Relaxed crystal structures

Ti3Se3S (P63/m), relaxed in r2SCAN:
{"group": "P6_3/m", "cell": {"a": 9.795, "c": 3.483}, "sites": [["Ti", "6h", 0.4951, 0.1384, 0.25], ["Se", "6h", 0.35, 0.3036, 0.25], ["S", "2c", "1/3", "2/3", 0.25]]}
